Relaxed point defects in HgBa2Te2 (P4/nmm)

Each is one defect in a periodic cell, named by the atoms that it adds and removes. Nearby atoms may have rearranged, and its site needn't be the most stable one. Unless it was free, the lattice is the bulk crystal's, which may come from another functional.

One Te vacancy (Ba24Hg12Te23), relaxed in r2SCAN+rVV10:
59
Lattice="4.9216 -9.8432 0 4.9216 19.6864 0 -4.9216 14.7648 16.2161" pbc="T T T"
Hg 2.463 7.378 0.004
Hg 4.907 -4.968 0.061
Hg 4.886 0.007 0.056
Hg 2.43 2.436 0.065
Hg 7.411 2.494 0.055
Hg 4.955 4.912 0.05
Hg 4.945 9.874 0.057
Hg 7.385 12.304 0.12
Ba 4.926 17.219 2.648
Ba 4.921 -2.47 2.841
Ba 4.922 2.456 2.85
Ba 4.923 7.373 2.836
Te 2.461 -0.016 2.903
Ba 0.01 2.436 2.868
Te 2.455 4.912 2.911
Te 2.464 9.839 2.886
Te 7.385 9.84 2.881
Ba 4.915 12.312 2.87
Te 2.464 14.769 2.883
Te 7.389 14.755 2.885
Te -0.003 7.377 6.333
Te 4.919 7.383 6.33
Te -0.007 12.304 6.328
Te 4.929 12.298 6.341
Te 4.923 17.228 6.255
Ba 2.462 -0.013 6.366
Te -0.004 2.465 6.352
Ba 2.468 4.928 6.379
Ba 2.458 9.845 6.364
Ba 2.467 14.767 6.351
Ba 7.366 14.775 6.358
Ba 2.456 19.668 6.354
Ba 4.919 22.151 9.737
Ba -0.003 7.393 9.832
Ba 0.008 12.308 9.842
Ba 4.914 12.307 9.844
Ba -0.001 17.228 9.832
Ba 4.924 17.223 9.794
Te 2.461 9.843 9.884
Te 2.461 14.776 9.876
Te 2.491 19.716 9.934
Te 2.432 4.899 9.951
Te -2.489 9.875 9.956
Te 2.487 24.588 9.954
Te 0.023 7.334 13.232
Te -0.027 27.128 13.205
Te -0.015 12.302 13.262
Te -0.001 17.233 13.252
Te 0.011 22.159 13.26
Ba 2.458 9.848 13.405
Ba 2.461 14.772 13.401
Ba 2.37 19.628 13.447
Ba -2.358 9.745 13.486
Ba -2.371 14.834 13.462
Ba 2.348 24.716 13.485
Hg 0.009 5.071 16.118
Hg -2.355 12.314 16.138
Hg 2.36 22.14 16.132
Hg -0.008 29.38 16.115
